Relaxed structures from a DFT study of interstitial H near the interface of nitrided SiO2 on the polar faces of 4H-SiC

They can include metastable forms and reference structures, such as a clean host or a free molecule. Learned potentials proposed many of the starting structures, and made any amorphous part.

A periodic cell (C83H4N13O62Si122, charge -1), relaxed in r2SCAN:
284
Lattice="11.0972 0 0 -0.4268 11.089 0 -0.4669 -0.38 26.8402" pbc="T T T"
C 7.982 0.715 0.534
C 2.02 2.08 0.735
C 3.277 7.299 0.696
C 0.2 7.961 0.683
C 10.121 2.956 0.796
C 6.335 6.526 0.759
N 4.998 1.39 0.929
C 1.207 5.071 0.868
N 8.37 8.798 0.893
N 5.4 9.579 0.871
N 10.54 10.984 0.908
N 7.088 3.622 0.98
N 4.188 4.297 0.983
N 9.242 5.837 1.016
N 2.445 10.263 0.953
Si 7.102 10.03 1.243
Si 9.716 1.149 1.295
Si 6.684 1.908 1.336
Si 5.022 7.865 1.274
Si 1.987 8.564 1.33
Si 10.041 9.304 1.29
Si 1.571 0.34 1.36
Si 3.752 2.6 1.366
Si 0.752 3.345 1.427
Si 8.771 4.145 1.428
Si 5.838 4.788 1.439
Si 2.937 5.526 1.427
Si 8.043 7.09 1.404
Si 4.135 10.771 1.36
Si -0.165 6.262 1.462
C 9.68 1.145 3.213
C 6.707 1.867 3.241
C 4.989 7.783 3.199
C 1.988 8.507 3.232
C 10.122 9.249 3.212
C 7.125 10.039 3.186
C 1.575 0.389 3.256
C 3.711 2.602 3.267
C 0.74 3.346 3.299
C 8.827 4.099 3.302
C 5.852 4.838 3.308
C 2.878 5.573 3.299
C -0.124 6.298 3.319
C 7.976 7.068 3.283
C 4.139 10.744 3.253
Si 8.834 10.498 3.842
Si 6.275 0.151 3.875
Si 3.284 0.879 3.892
Si 0.295 1.615 3.884
Si 8.404 2.361 3.886
Si 5.426 3.097 3.898
Si 2.449 3.838 3.914
Si 10.543 4.571 3.923
Si 7.554 5.338 3.921
Si 4.58 6.073 3.904
Si 1.587 6.796 3.907
Si 9.687 7.549 3.904
Si 6.696 8.309 3.857
Si 3.707 9.016 3.861
Si 0.718 9.749 3.873
C 6.275 0.146 5.783
C 3.289 0.88 5.79
C 0.299 1.615 5.781
C 8.411 2.358 5.785
C 5.432 3.1 5.792
C 2.447 3.841 5.801
C 10.547 4.577 5.805
C 7.557 5.332 5.806
C 4.579 6.071 5.796
C 1.586 6.798 5.801
C 9.687 7.545 5.795
C 6.694 8.291 5.771
C 3.71 9.011 5.774
C 0.726 9.744 5.775
C 8.835 10.488 5.755
Si 1.581 0.378 6.398
Si 9.689 1.117 6.393
Si 6.707 1.867 6.415
Si 3.727 2.607 6.411
Si 0.735 3.342 6.408
Si 8.832 4.091 6.406
Si 5.852 4.831 6.42
Si 2.875 5.57 6.415
Si -0.129 6.312 6.41
Si 7.978 7.058 6.416
Si 4.994 7.792 6.415
Si 2.007 8.521 6.42
Si 10.117 9.266 6.41
Si 7.128 10.006 6.404
Si 4.141 10.736 6.411
C 1.586 0.371 8.282
C 9.692 1.111 8.277
C 6.708 1.868 8.309
C 3.734 2.609 8.293
C 0.737 3.342 8.292
C 8.829 4.094 8.282
C 5.85 4.828 8.311
C 2.879 5.568 8.296
C -0.132 6.315 8.29
C 7.983 7.052 8.313
C 4.995 7.784 8.311
C 2.008 8.518 8.322
C 10.121 9.267 8.308
C 7.129 10.001 8.303
C 4.142 10.733 8.312
Si -0.114 -0.099 8.938
Si 7.989 0.635 8.936
Si 5 1.372 8.941
Si 2.036 2.085 8.891
Si 10.095 2.844 8.871
Si 7.134 3.598 8.938
Si 4.146 4.332 8.948
Si 1.165 5.101 8.893
Si 9.269 5.81 8.934
Si 6.275 6.553 8.944
Si 8.415 8.779 8.942
Si 5.423 9.502 8.947
Si 3.29 7.285 8.956
Si 0.294 8.028 8.953
Si 2.433 10.242 8.956
C 10.089 2.841 10.723
C -0.104 -0.092 10.847
C 7.994 0.638 10.836
C 4.998 1.37 10.839
C 2.048 2.073 10.754
C 7.142 3.601 10.834
C 1.167 5.11 10.755
C 9.273 5.805 10.838
C 6.28 6.551 10.841
C 8.421 8.785 10.838
C 5.42 9.49 10.85
C 4.151 4.332 10.857
C 3.284 7.275 10.863
C 0.284 8.022 10.863
C 2.429 10.234 10.871
Si 0.736 3.339 11.161
Si 9.714 1.148 11.447
Si 6.706 1.877 11.45
Si 8.868 4.068 11.45
Si 7.995 7.054 11.444
Si 1.596 0.399 11.513
Si 3.709 2.604 11.468
Si 5.87 4.827 11.481
Si 2.849 5.544 11.491
Si -0.12 6.28 11.494
Si 4.991 7.756 11.495
Si 1.99 8.499 11.493
Si 10.125 9.285 11.486
Si 7.126 10.004 11.463
Si 4.146 10.73 11.472
C 0.738 3.331 12.886
C 9.732 1.174 13.347
C 6.693 1.886 13.318
C 8.005 7.065 13.309
C 7.121 10.012 13.349
C 3.696 2.614 13.376
C 8.904 4.052 13.375
C 5.91 4.837 13.392
C 2.831 5.504 13.425
C -0.129 6.255 13.445
C 4.976 7.726 13.415
C 1.976 8.483 13.376
C 10.124 9.316 13.397
C 4.147 10.713 13.364
C 1.603 0.418 13.509
Si 0.366 1.841 13.913
Si 2.22 3.739 13.898
Si -0.37 4.386 13.916
Si 7.666 5.34 13.937
Si 3.692 8.982 13.937
Si 6.269 0.162 13.961
Si 3.347 0.892 14.023
Si 8.412 2.358 13.95
Si 5.431 3.133 13.992
Si 9.682 7.591 13.978
Si 6.705 8.268 13.979
Si 8.816 10.555 13.961
Si 4.557 5.966 14.056
Si 1.566 6.725 14.081
Si 0.734 9.739 14.089
C 0.745 3.305 15.208
H 6.709 8.261 15.459
O 3.667 0.978 15.644
O 8.403 2.181 15.589
O 7.942 5.481 15.55
O 3.5 8.921 15.56
O 8.573 10.733 15.596
N 6.324 0.409 15.701
N 5.397 3.113 15.745
O 4.558 5.686 15.693
N 9.506 7.8 15.689
N 1.619 6.762 15.849
N 0.768 9.407 15.832
Si 7.944 0.741 16.233
Si 5.091 1.475 16.302
H 0.734 3.279 16.297
Si 2.153 8.386 16.296
Si 8.973 6.348 16.456
Si 5.028 4.503 16.732
O 10.336 5.448 16.698
Si -0.6 8.791 16.729
Si 0.603 6.236 17.183
O 6.147 5.17 17.698
O 0.03 7.668 17.727
O 7.938 0.824 17.809
O 3.93 3.942 17.819
O 8.207 6.805 17.773
O 2.637 8.24 17.808
O 4.98 1.548 17.915
O 9.847 9.736 17.86
O 1.138 5.623 18.606
Si 6.871 6.336 18.554
Si 4.011 2.591 18.734
O 5.912 7.634 18.726
O 2.542 1.939 18.794
O 0.235 0.746 18.905
O 1.968 10.344 19.069
Si 7.616 0.344 19.328
Si 2.425 8.809 19.298
O 6.005 10.31 19.311
Si 10.028 10.509 19.279
Si 1.767 0.706 19.461
Si 5.488 8.824 19.755
O 8.552 10.745 19.816
O 7.44 5.739 19.93
Si 0.657 6.339 20.033
O 3.886 8.823 19.978
O 10.126 6.122 20.133
O 1.388 7.814 20.067
O 7.416 1.698 20.168
O 4.562 2.807 20.223
O -0.312 9.901 20.604
Si 8.782 5.44 20.798
O 8.89 3.828 20.991
O 1.758 0.79 21.075
O 6.145 8.416 21.159
O 1.204 5.647 21.398
Si 7.913 2.584 21.472
Si 5.079 2.585 21.745
Si 0.714 -0.242 21.828
O 6.508 3.308 21.936
O 5.297 1.026 22.129
O 8.537 6.165 22.215
O 7.374 10.518 22.178
O -0.41 0.653 22.519
Si 6.512 9.225 22.506
O 8.546 1.681 22.611
O 3.945 3.137 22.751
O 1.205 9.99 22.867
Si 9.16 0.052 22.984
Si 1.284 5.79 23.003
H 9.356 9.752 23.052
O 5.161 9.748 23.241
O 2.343 6.929 23.446
Si 5.244 0.207 23.526
Si 7.695 6.646 23.485
O 7.231 8.171 23.463
O 1.812 4.39 23.584
O 6.385 5.701 23.677
O -0.112 6.145 23.724
O 3.707 0.248 23.986
Si 3.17 3.67 24.047
Si 2.008 10.385 24.213
O 8.735 0.011 24.633
O 6.174 0.825 24.725
O 4.571 7.319 24.734
O 4.189 4.683 24.796
Si 5.287 5.863 24.835
O 8.618 6.581 24.797
Si 2.973 7.533 24.797
O 2.524 9.055 24.96
O 2.642 2.552 25.093
Si 10.101 6.08 25.078
O 1.482 0.142 25.205
O -0.049 2.212 25.23
Si 7.645 0.863 25.436
O 8.241 2.405 25.362
O 9.953 4.503 25.468
Si 1.411 1.679 25.697
Si 9.712 2.935 25.803
O 2.503 6.7 26.126
O -0.299 7.157 26.118
O 6.129 5.859 26.215
H 0.778 4.696 26.618

A periodic cell (C83H4N13O62Si122, charge -1), relaxed in r2SCAN:
284
Lattice="11.0972 0 0 -0.4268 11.089 0 -0.4669 -0.38 26.8402" pbc="T T T"
Si 9.996 9.347 0.425
C 7.98 0.7 0.544
C 0.228 7.932 0.572
C 2.028 2.067 0.723
C 3.29 7.297 0.705
C 10.12 2.95 0.799
C 6.328 6.529 0.77
N 8.313 8.78 0.824
N 10.552 11.035 0.845
N 4.999 1.384 0.925
C 1.204 5.065 0.869
N 5.384 9.572 0.872
N 2.434 10.26 0.939
N 7.088 3.615 0.966
N 4.186 4.292 0.973
N 9.237 5.839 0.993
Si 9.734 1.136 1.312
Si 5.018 7.863 1.308
Si 1.968 8.559 1.315
Si 7.097 9.999 1.254
Si 1.554 0.328 1.371
Si 6.676 1.907 1.351
Si 3.752 2.596 1.367
Si 0.758 3.341 1.429
Si 8.773 4.152 1.426
Si 5.836 4.786 1.435
Si 2.934 5.523 1.429
Si -0.175 6.285 1.446
Si 8.047 7.106 1.407
Si 4.123 10.761 1.366
C 9.682 1.134 3.211
C 6.708 1.861 3.241
C 4.992 7.781 3.215
C 1.988 8.501 3.219
C 7.128 10.029 3.181
C 1.57 0.381 3.255
C 3.71 2.596 3.263
C 0.74 3.338 3.295
C 8.827 4.096 3.295
C 5.854 4.835 3.303
C 2.878 5.569 3.297
C -0.125 6.302 3.303
C 7.981 7.069 3.28
C 10.127 9.242 3.293
C 4.136 10.74 3.253
Si 8.871 10.455 3.819
Si 6.279 0.139 3.871
Si 3.276 0.871 3.889
Si 0.293 1.603 3.882
Si 8.411 2.353 3.881
Si 5.425 3.094 3.895
Si 2.448 3.834 3.91
Si 10.545 4.578 3.91
Si 7.559 5.343 3.914
Si 4.579 6.069 3.904
Si 1.581 6.798 3.897
Si 9.701 7.588 3.893
Si 6.704 8.305 3.86
Si 3.697 9.01 3.86
Si 0.678 9.727 3.859
C 6.273 0.142 5.779
C 3.288 0.88 5.788
C 0.297 1.609 5.78
C 8.41 2.357 5.78
C 5.43 3.098 5.788
C 2.445 3.839 5.798
C 10.547 4.574 5.797
C 7.554 5.329 5.801
C 4.577 6.067 5.795
C 1.583 6.797 5.796
C 9.683 7.526 5.804
C 6.696 8.288 5.775
C 3.71 9.008 5.774
C 0.742 9.744 5.785
C 8.825 10.493 5.759
Si 1.58 0.369 6.394
Si 9.684 1.109 6.386
Si 6.707 1.863 6.406
Si 3.725 2.604 6.404
Si 0.731 3.337 6.399
Si 8.832 4.089 6.396
Si 5.851 4.829 6.413
Si 2.871 5.57 6.407
Si -0.135 6.31 6.405
Si 7.983 7.054 6.413
Si 4.995 7.791 6.41
Si 2.005 8.522 6.417
Si 10.117 9.262 6.383
Si 7.133 10.007 6.399
Si 4.139 10.734 6.403
C 1.584 0.373 8.283
C 9.689 1.112 8.275
C 6.706 1.867 8.304
C 3.732 2.608 8.29
C 0.735 3.342 8.289
C 8.827 4.094 8.277
C 5.847 4.826 8.309
C 2.877 5.567 8.294
C -0.131 6.311 8.29
C 7.978 7.049 8.315
C 4.991 7.782 8.31
C 2.007 8.514 8.324
C 10.118 9.265 8.3
C 7.124 9.999 8.304
C 4.138 10.732 8.309
Si -0.118 -0.102 8.925
Si 7.987 0.633 8.928
Si 4.997 1.371 8.932
Si 2.032 2.084 8.883
Si 10.093 2.843 8.863
Si 7.131 3.598 8.928
Si 4.143 4.332 8.941
Si 1.163 5.1 8.887
Si 9.267 5.811 8.926
Si 6.271 6.552 8.94
Si 0.29 8.028 8.943
Si 8.413 8.778 8.931
Si 5.42 9.5 8.941
Si 2.428 10.24 8.947
Si 3.287 7.284 8.952
C 10.086 2.842 10.718
C -0.11 -0.091 10.84
C 7.988 0.639 10.832
C 4.992 1.371 10.834
C 2.044 2.075 10.751
C 7.138 3.602 10.831
C 1.166 5.111 10.754
C 9.271 5.806 10.836
C 6.274 6.55 10.842
C 8.414 8.784 10.834
C 5.413 9.489 10.848
C 4.147 4.333 10.857
C 3.28 7.275 10.866
C 0.279 8.023 10.861
C 2.423 10.235 10.866
Si 0.732 3.34 11.153
Si 9.709 1.149 11.434
Si 6.7 1.878 11.44
Si 8.865 4.069 11.437
Si 7.99 7.053 11.435
Si 1.589 0.4 11.497
Si 3.704 2.605 11.46
Si 5.865 4.827 11.477
Si 2.846 5.545 11.488
Si -0.121 6.282 11.485
Si 4.986 7.756 11.492
Si 1.984 8.501 11.485
Si 10.118 9.286 11.472
Si 7.12 10.004 11.452
Si 4.139 10.731 11.46
C 0.735 3.333 12.88
C 9.726 1.176 13.339
C 6.684 1.888 13.314
C 7.999 7.063 13.305
C 7.111 10.014 13.345
C 3.689 2.616 13.376
C 8.901 4.055 13.363
C 5.904 4.836 13.398
C 2.826 5.508 13.433
C -0.127 6.259 13.447
C 4.969 7.728 13.421
C 1.968 8.492 13.376
C 10.113 9.318 13.389
C 4.137 10.718 13.356
C 1.592 0.422 13.498
Si 6.256 0.164 13.947
Si 0.359 1.844 13.903
Si 8.407 2.363 13.93
Si 2.214 3.741 13.894
Si -0.373 4.388 13.904
Si 7.662 5.336 13.927
Si 3.685 8.99 13.931
Si 8.806 10.558 13.947
Si 3.334 0.893 14.009
Si 5.423 3.131 13.991
Si 9.678 7.589 13.957
Si 6.7 8.269 13.974
Si 4.553 5.968 14.059
Si 1.569 6.74 14.081
Si 0.718 9.751 14.072
C 0.736 3.306 15.202
O 7.951 5.46 15.545
H 6.714 8.262 15.457
O 3.638 0.972 15.639
O 8.388 2.192 15.574
O 3.49 8.954 15.559
O 8.557 10.739 15.586
N 6.301 0.41 15.695
O 4.553 5.682 15.705
N 9.507 7.784 15.673
N 5.378 3.105 15.757
N 0.736 9.439 15.825
N 1.637 6.808 15.863
Si 7.923 0.753 16.197
Si 5.059 1.466 16.297
H 0.721 3.281 16.291
Si 2.135 8.451 16.296
Si 8.99 6.328 16.431
Si 5.016 4.496 16.737
O 10.362 5.452 16.699
Si -0.62 8.783 16.703
Si 0.616 6.265 17.171
O 6.133 5.169 17.716
O 0.032 7.69 17.728
O 7.917 0.856 17.779
O 3.925 3.93 17.843
O 8.235 6.776 17.759
O 2.593 8.441 17.825
O 9.759 9.692 17.836
O 4.909 1.513 17.916
Si 6.891 6.339 18.53
O 1.175 5.655 18.588
O 5.973 7.665 18.706
O 0.303 0.641 18.827
Si 4.008 2.588 18.764
O 2.526 1.989 18.991
Si 10.022 10.469 19.225
Si 7.632 0.382 19.287
O 6.048 10.327 19.346
Si 2.479 8.853 19.368
O 2.096 10.424 19.405
Si 1.733 0.738 19.59
O 9.021 -0.227 19.801
Si 5.551 8.823 19.76
O 7.462 5.784 19.928
Si 0.711 6.358 20.016
O 3.959 8.763 19.998
O 7.421 1.74 20.134
O 10.171 6.196 20.129
O 1.442 7.828 20.09
O 4.647 2.802 20.222
O -0.369 9.799 20.561
Si 8.824 5.514 20.764
O 8.947 3.886 20.89
O 1.405 0.86 21.186
O 6.229 8.419 21.162
O 1.264 5.612 21.346
Si 7.932 2.7 21.35
Si 5.147 2.594 21.744
Si 0.208 10.658 21.841
O 6.561 3.373 21.912
O 5.465 1.049 22.139
O 8.57 6.163 22.207
O 7.603 10.391 22.151
O 8.66 1.808 22.49
Si 6.608 9.181 22.523
O 10.519 0.012 22.785
O 4.003 3.075 22.757
O 1.265 9.887 22.796
Si 8.962 0.3 23.006
Si 1.314 5.737 22.957
O 5.314 9.799 23.257
O 2.295 6.919 23.444
Si 5.282 0.228 23.529
O 1.877 4.348 23.524
Si 7.757 6.6 23.515
O 7.33 8.145 23.483
O -0.125 6.011 23.617
O 6.453 5.659 23.694
O 3.715 0.217 23.832
Si 3.211 3.628 24.046
Si 2.045 10.342 24.156
O 8.585 -0.011 24.56
O 4.594 7.28 24.55
O 6.123 0.868 24.774
O 4.24 4.638 24.774
Si 5.312 5.847 24.816
O 8.701 6.54 24.804
Si 3.01 7.505 24.765
O 2.603 9.045 24.915
Si 10.178 5.979 25.03
O 1.522 0.112 25.126
O 2.649 2.51 25.067
O -0.057 2.115 25.208
O 8.268 2.341 25.338
O 9.975 4.415 25.41
Si 7.584 0.852 25.521
Si 1.424 1.631 25.696
Si 9.733 2.874 25.822
H 9.469 9.078 25.794
O -0.09 6.965 26.034
O 2.643 6.681 26.114
O 6.108 5.923 26.208
H 0.791 4.683 26.62

A periodic cell (C83H4N13O62Si122, net moment 1 μB), relaxed in r2SCAN:
284
Lattice="11.0972 0 0 -0.4268 11.089 0 -0.4669 -0.38 26.8402" pbc="T T T"
C 7.966 0.705 0.574
C 2.018 2.084 0.725
C 6.324 6.566 0.739
C 3.264 7.335 0.715
C 10.109 2.956 0.792
C 1.196 5.091 0.841
N 4.999 1.418 0.932
N 8.381 8.833 0.916
N 5.399 9.601 0.882
N 10.533 11.03 0.935
N 7.088 3.648 0.959
N 4.179 4.321 0.974
N 9.247 5.873 0.968
C 0.249 8.135 1
N 2.455 10.303 0.972
Si 9.709 1.169 1.337
Si 5.015 7.895 1.293
Si 7.097 10.036 1.29
Si 1.569 0.366 1.395
Si 6.673 1.941 1.355
Si 3.747 2.624 1.369
Si 0.745 3.366 1.419
Si 8.775 4.185 1.41
Si 5.833 4.816 1.425
Si 2.926 5.546 1.424
Si -0.159 6.342 1.391
Si 8.047 7.118 1.391
Si 2.002 8.628 1.407
Si 10.038 9.369 1.375
Si 4.139 10.803 1.382
C 9.665 1.177 3.236
C 6.702 1.902 3.247
C 4.983 7.814 3.208
C 7.116 10.068 3.211
C 1.569 0.42 3.275
C 3.702 2.632 3.263
C 0.732 3.373 3.287
C 8.824 4.135 3.284
C 5.846 4.873 3.293
C 2.867 5.604 3.29
C -0.127 6.336 3.287
C 7.972 7.096 3.271
C 2.012 8.553 3.288
C 10.096 9.309 3.277
C 4.14 10.779 3.268
Si 6.269 0.187 3.893
Si 3.281 0.912 3.905
Si 0.286 1.648 3.896
Si 8.397 2.405 3.893
Si 5.417 3.134 3.898
Si 2.439 3.869 3.911
Si 10.539 4.615 3.906
Si 7.55 5.371 3.914
Si 4.571 6.103 3.904
Si 1.578 6.831 3.909
Si 9.683 7.581 3.906
Si 6.693 8.333 3.868
Si 3.717 9.053 3.897
Si 0.712 9.783 3.907
Si 8.815 10.539 3.887
C 6.268 0.182 5.792
C 3.282 0.914 5.797
C 0.289 1.649 5.786
C 8.402 2.397 5.787
C 5.422 3.135 5.788
C 2.436 3.874 5.795
C 10.539 4.612 5.793
C 7.548 5.365 5.798
C 4.569 6.103 5.792
C 1.577 6.83 5.801
C 9.679 7.575 5.796
C 6.688 8.321 5.777
C 3.712 9.047 5.796
C 0.719 9.779 5.796
C 8.82 10.527 5.782
Si 1.572 0.413 6.408
Si 9.677 1.156 6.404
Si 6.698 1.904 6.419
Si 3.718 2.642 6.412
Si 0.724 3.378 6.406
Si 8.825 4.128 6.404
Si 5.843 4.864 6.419
Si 2.865 5.602 6.414
Si -0.138 6.343 6.41
Si 7.971 7.088 6.419
Si 4.989 7.822 6.425
Si 2.002 8.552 6.428
Si 10.105 9.298 6.419
Si 7.116 10.039 6.418
Si 4.135 10.773 6.424
C 1.575 0.406 8.286
C 9.679 1.147 8.281
C 6.697 1.903 8.31
C 3.724 2.643 8.291
C 0.726 3.377 8.289
C 8.819 4.129 8.279
C 5.84 4.86 8.309
C 2.869 5.601 8.294
C -0.142 6.347 8.288
C 7.972 7.083 8.313
C 4.985 7.814 8.315
C 1.998 8.55 8.325
C 10.109 9.299 8.311
C 7.115 10.033 8.309
C 4.131 10.768 8.319
Si -0.127 -0.065 8.937
Si 7.976 0.668 8.938
Si 4.989 1.407 8.943
Si 2.025 2.12 8.889
Si 10.084 2.879 8.87
Si 7.123 3.632 8.937
Si 4.136 4.366 8.947
Si 1.155 5.134 8.89
Si 9.259 5.843 8.933
Si 6.264 6.584 8.946
Si 8.402 8.81 8.942
Si 3.28 7.317 8.958
Si 0.283 8.06 8.952
Si 5.41 9.532 8.952
Si 2.421 10.275 8.956
C 10.077 2.874 10.72
C -0.119 -0.058 10.842
C 7.979 0.67 10.836
C 4.984 1.404 10.838
C 2.035 2.107 10.751
C 7.13 3.634 10.834
C 1.156 5.143 10.751
C 9.262 5.837 10.836
C 6.266 6.58 10.842
C 8.405 8.815 10.835
C 4.138 4.364 10.856
C 3.271 7.307 10.864
C 0.271 8.055 10.86
C 5.404 9.52 10.852
C 2.414 10.269 10.866
Si 0.723 3.372 11.156
Si 9.7 1.182 11.443
Si 6.692 1.909 11.447
Si 8.857 4.1 11.444
Si 7.98 7.083 11.438
Si 1.58 0.433 11.503
Si 3.695 2.637 11.465
Si 5.855 4.857 11.482
Si 2.836 5.576 11.487
Si -0.129 6.312 11.486
Si 4.977 7.786 11.498
Si 1.976 8.535 11.485
Si 10.11 9.318 11.475
Si 7.111 10.034 11.459
Si 4.131 10.764 11.464
C 0.724 3.363 12.881
C 9.716 1.206 13.344
C 6.677 1.916 13.318
C 7.989 7.091 13.301
C 7.103 10.041 13.346
C 3.678 2.644 13.375
C 8.892 4.082 13.367
C 5.892 4.862 13.399
C 2.815 5.537 13.421
C -0.135 6.288 13.438
C 4.959 7.754 13.422
C 1.961 8.526 13.368
C 10.105 9.348 13.382
C 4.129 10.748 13.353
C 1.582 0.453 13.494
Si 6.248 0.19 13.95
Si 0.35 1.874 13.905
Si 8.397 2.389 13.942
Si 2.204 3.772 13.893
Si -0.382 4.419 13.907
Si 7.65 5.364 13.923
Si 9.67 7.619 13.946
Si 3.678 9.02 13.928
Si 8.797 10.585 13.949
Si 3.323 0.92 14.01
Si 5.411 3.154 13.993
Si 6.691 8.295 13.977
Si 4.537 5.991 14.06
Si 1.563 6.775 14.065
Si 0.708 9.781 14.068
C 0.731 3.336 15.202
O 7.938 5.49 15.537
H 6.707 8.287 15.458
O 3.623 0.987 15.638
O 8.375 2.21 15.585
O 3.483 8.99 15.553
O 8.55 10.76 15.587
N 6.292 0.426 15.697
O 4.511 5.684 15.699
N 9.501 7.815 15.656
N 5.356 3.113 15.753
N 1.637 6.848 15.837
N 0.725 9.471 15.819
Si 7.913 0.766 16.206
Si 5.045 1.476 16.299
H 0.718 3.31 16.291
Si 2.127 8.488 16.287
Si 8.985 6.359 16.41
Si 4.99 4.5 16.728
O 10.356 5.475 16.655
Si -0.628 8.804 16.693
Si 0.612 6.286 17.122
O 6.136 5.17 17.66
O 8.236 6.817 17.735
O 0.026 7.699 17.707
O 7.908 0.842 17.79
O 2.58 8.489 17.816
O 9.742 9.699 17.829
O 4.901 1.516 17.919
O 3.925 3.934 17.86
O 1.199 5.651 18.509
Si 6.911 6.305 18.494
O 5.988 7.615 18.731
O 0.325 0.621 18.82
Si 4.013 2.591 18.781
O 2.534 1.994 19.036
Si 10.029 10.462 19.219
Si 7.641 0.361 19.3
Si 2.485 8.856 19.37
O 6.072 10.289 19.368
O 2.118 10.428 19.468
Si 1.735 0.736 19.616
O 9.039 -0.226 19.819
O 7.53 5.622 19.807
Si 5.561 8.784 19.766
Si 0.767 6.32 19.952
O 3.968 8.735 19.987
O 10.238 6.121 20.148
O 1.446 7.811 20.064
O 7.439 1.718 20.155
O 4.674 2.8 20.236
O -0.366 9.773 20.547
Si 8.854 5.457 20.724
O 8.998 3.844 20.971
O 1.356 0.858 21.204
O 1.453 5.536 21.202
O 6.216 8.357 21.175
Si 7.967 2.655 21.383
Si 5.19 2.563 21.746
Si 0.188 10.627 21.833
O 6.599 3.338 21.939
O 5.496 1.011 22.131
O 8.426 6.234 22.062
O 7.579 10.321 22.176
O 8.66 1.735 22.527
Si 6.562 9.127 22.536
O 10.502 -0.078 22.809
O 4.069 3.025 22.796
Si 1.296 5.598 22.801
O 1.262 9.866 22.778
Si 8.948 0.22 23.029
O -0.271 5.606 23.19
O 5.25 9.748 23.233
Si 7.655 6.548 23.42
Si 5.262 0.188 23.507
O 1.931 4.292 23.464
O 2.029 6.871 23.493
O 7.228 8.089 23.543
O 6.359 5.6 23.639
O 3.691 0.227 23.794
Si 3.229 3.562 24.049
Si 2.044 10.329 24.125
O 4.458 7.165 24.473
O 8.57 -0.11 24.589
O 8.681 6.355 24.627
Si 10.125 5.694 24.651
Si 2.904 7.469 24.705
O 6.094 0.769 24.789
Si 5.258 5.792 24.795
O 4.214 4.562 24.854
O 2.625 9.028 24.859
O 2.608 2.471 25.062
O 1.546 0.049 25.16
O -0.099 1.954 25.229
O 9.935 4.229 25.259
O 8.219 2.242 25.35
Si 7.552 0.756 25.529
O -0.11 6.672 25.588
Si 1.411 1.572 25.699
Si 9.696 2.746 25.795
H 0.836 6.568 25.791
O 2.474 6.741 26.12
O 6.076 5.992 26.168
H 0.761 4.658 26.592
